Relaxed surfaces of Ca4Bi2O9 (P-3c1)

Miller indices refer to the conventional cell with roughly a = 5.8 Å, c = 15.3 Å. A slab's termination, or an adsorbate's site, needn't be the most stable one. Unless it was free, the lattice is the bulk crystal's, which may come from another functional.

A (0001) slab (4 Bi, 8 Ca and 18 O atoms), relaxed in r2SCAN:
30
Lattice="5.753 0 0 -2.8765 4.9822 0 0 0 29.4552" pbc="T T F"
Ca 0 3.321 7.811
O 3.957 0.096 8.457
O 0.981 1.508 8.457
O 3.692 3.379 8.457
Bi 0 0 9.426
Ca 2.876 1.661 9.817
O 1.569 0.054 10.956
O 4.922 1.332 10.956
O 2.139 3.597 10.956
Ca 0 3.321 11.835
Bi 0 0 12.553
O 0.737 1.716 13.422
O -1.759 3.486 13.422
O 1.022 4.763 13.422
Ca 2.876 1.661 14.347
Ca 0 3.321 15.108
O 1.854 0.219 16.034
O 4.636 1.496 16.034
O 2.139 3.266 16.034
Bi 0 0 16.902
Ca 2.876 1.661 17.62
O 0.738 1.385 18.499
O -2.046 3.651 18.499
O 1.308 4.929 18.499
Ca 0 3.321 19.638
Bi 0 0 20.029
O -0.815 1.603 20.998
O 1.896 3.474 20.998
O -1.08 4.887 20.998
Ca 2.876 1.661 21.645

A (10-12) slab (12 Bi, 24 Ca and 54 O atoms), relaxed in r2SCAN:
90
Lattice="5.753 0 0 0 18.1091 0 0 0 28.5783" pbc="T T F"
O 1.748 5.191 7.697
O 1.128 14.246 7.697
Ca 0.018 6.494 8.201
Ca 2.859 15.549 8.201
O 4.726 4.619 8.8
O 3.903 13.673 8.8
O 3.772 7.369 9.024
O 4.858 16.424 9.024
Bi 2.893 5.344 9.319
Bi 5.737 14.398 9.319
Ca 0.127 2.975 9.738
Ca 2.749 12.029 9.738
O 0.777 0.788 10.041
O 2.1 9.842 10.041
O 1.27 6.784 10.053
O 1.607 15.839 10.053
O 2.201 3.588 10.278
O 0.676 12.643 10.278
Bi 2.84 8.099 10.843
Bi 0.036 17.153 10.843
Ca 2.797 1.39 10.93
Ca 0.079 10.445 10.93
O 3.539 5.999 11.306
O 5.091 15.054 11.306
O 4.676 2.746 11.694
O 4.648 8.683 11.678
O 3.954 11.801 11.694
O 3.982 17.738 11.678
Ca 5.709 6.598 11.935
Ca 2.921 15.653 11.935
Ca 2.874 4.187 12.465
Ca 0.002 13.241 12.465
O 1.714 8.06 12.625
O 1.163 17.114 12.625
O 1.903 2.038 12.933
O 0.974 11.092 12.933
O 0.739 4.72 13.136
O 2.137 13.774 13.136
Bi 5.748 2.651 13.456
Bi 2.881 11.706 13.456
Ca 2.868 0.165 13.958
Ca 0.008 9.22 13.958
O 4.984 6.982 14.179
O 3.646 16.036 14.179
O 4.208 3.987 14.289
O 4.422 13.041 14.289
O 4.984 0.992 14.4
O 3.646 10.046 14.4
Ca 2.868 7.808 14.62
Ca 0.008 16.863 14.62
Bi 5.748 5.322 15.122
Bi 2.881 14.377 15.122
O 0.739 3.254 15.442
O 2.137 12.308 15.442
O 1.903 5.936 15.645
O 0.974 14.99 15.645
O 1.163 8.968 15.953
O 1.714 18.023 15.953
Ca 2.874 3.787 16.113
Ca 0.002 12.842 16.113
Ca 5.709 1.375 16.643
Ca 2.921 10.43 16.643
O 4.676 5.227 16.885
O 3.982 8.345 16.9
O 3.954 14.282 16.885
O 4.648 17.4 16.9
O 3.539 1.974 17.272
O 5.091 11.029 17.272
Ca 2.797 6.583 17.648
Ca 0.079 15.638 17.648
Bi 0.036 8.929 17.735
Bi 2.84 17.984 17.735
O 2.201 4.385 18.3
O 0.676 13.44 18.3
O 1.27 1.189 18.525
O 0.777 7.186 18.537
O 1.607 10.244 18.525
O 2.1 16.241 18.537
Ca 0.127 4.999 18.84
Ca 2.749 14.053 18.84
Bi 2.893 2.63 19.259
Bi 5.737 11.685 19.259
O 3.772 0.604 19.554
O 4.858 9.659 19.554
O 4.726 3.355 19.778
O 3.903 12.409 19.778
Ca 0.018 1.479 20.377
Ca 2.859 10.534 20.377
O 1.748 2.783 20.881
O 1.128 11.837 20.881

A (10-14) slab (16 Bi, 32 Ca and 72 O atoms), relaxed in r2SCAN:
120
Lattice="5.753 0 0 0 25.0162 0 0 0 27.0661" pbc="T T F"
O 1.926 10.727 7.742
O 4.417 22.437 7.817
O 1.928 3.207 7.927
O 0.503 13.932 8.267
O 4.877 17.32 8.252
O 1.224 22.096 8.297
O 5.178 1.352 8.371
O 0.335 5.312 8.58
O 4.776 9.447 8.583
Ca 0.047 24.157 8.596
Ca 0.033 11.507 8.653
Ca 5.604 20.483 8.738
Bi 0.135 3.236 8.892
Ca 0.015 7.441 8.981
Ca 3.008 1.634 9.147
Ca 2.609 5.202 9.129
Bi 0.015 15.731 9.056
Bi 2.899 9.85 9.246
Ca 2.715 13.846 9.213
Bi 2.977 22.399 9.208
Ca 2.954 18.164 9.37
O 2.198 7.894 9.476
O 1.944 16.104 9.544
O 3.525 20.345 9.548
O 2.195 24.458 9.568
O 4.057 3.611 9.819
O 3.751 11.927 9.773
O 4.48 14.97 10.413
O 4.512 23.384 10.438
O 1.29 10.88 10.527
O 0.972 19.085 10.476
O 1.199 2.632 10.564
O 4.732 6.702 10.818
O 2.148 22.29 11.234
O 3.698 1.188 11.445
O 3.579 9.75 11.379
O 2.047 13.675 11.382
O 3.836 17.963 11.411
O 1.881 5.495 11.497
Bi 2.912 24.344 11.693
Ca 2.889 7.581 11.789
Bi 2.851 11.774 11.762
Ca 2.826 20.184 11.792
Ca 2.918 3.404 11.91
Ca 2.834 15.918 11.903
Ca 5.732 10.002 12.238
Bi 5.712 18.422 12.187
Ca 0.028 22.6 12.158
Ca 0.039 1.72 12.265
Ca 5.704 14.147 12.281
Bi 0.039 5.887 12.351
O 0.663 16.483 12.448
O 4.962 20.437 12.603
O 1.062 24.667 12.55
O 4.987 4.05 12.749
O 4.674 12.116 12.683
O 0.844 7.928 12.834
O 3.988 23.623 13.301
O 1.741 11.162 13.392
O 1.522 19.29 13.431
O 4.231 6.928 13.635
O 4.012 15.056 13.674
O 1.765 2.596 13.765
O 4.909 18.291 14.232
O 0.766 22.169 14.317
O 1.079 14.102 14.383
O 4.691 1.551 14.516
O 0.791 5.781 14.464
O 5.09 9.736 14.619
Bi 5.714 20.331 14.716
Ca 0.049 12.071 14.786
Ca 0.021 16.216 14.828
Ca 5.714 24.499 14.801
Ca 5.725 3.618 14.908
Bi 0.041 7.796 14.879
Ca 2.919 10.3 15.163
Ca 2.835 22.814 15.156
Ca 2.927 6.034 15.274
Bi 2.902 14.445 15.304
Ca 2.864 18.637 15.277
Bi 2.84 1.874 15.374
O 2.055 0.014 15.621
O 3.872 20.723 15.569
O 1.917 8.255 15.655
O 3.706 12.544 15.684
O 2.174 16.468 15.687
O 3.605 3.928 15.833
O 1.021 19.516 16.248
O 4.463 15.338 16.539
O 4.554 23.587 16.502
O 1.241 2.834 16.628
O 4.781 7.133 16.59
O 1.273 11.248 16.653
O 1.696 22.607 17.247
O 2.002 14.291 17.294
O 3.558 1.76 17.498
O 2.228 5.874 17.518
O 3.809 10.114 17.522
O 3.555 18.324 17.591
Ca 2.799 8.054 17.696
Bi 2.854 16.368 17.82
Bi 2.776 3.819 17.858
Ca 3.038 12.372 17.853
Ca 3.144 21.016 17.938
Ca 2.745 24.584 17.919
Bi 5.738 10.487 18.01
Ca 5.738 18.777 18.085
Bi 5.618 22.982 18.174
Ca 0.149 5.735 18.328
Ca 5.72 14.711 18.413
Ca 5.706 2.061 18.47
O 0.977 16.771 18.483
O 5.418 20.907 18.486
O 0.575 24.866 18.695
O 4.529 4.122 18.769
O 0.876 8.898 18.814
O 5.25 12.287 18.799
O 3.825 23.011 19.139
O 1.336 3.781 19.249
O 3.827 15.491 19.325
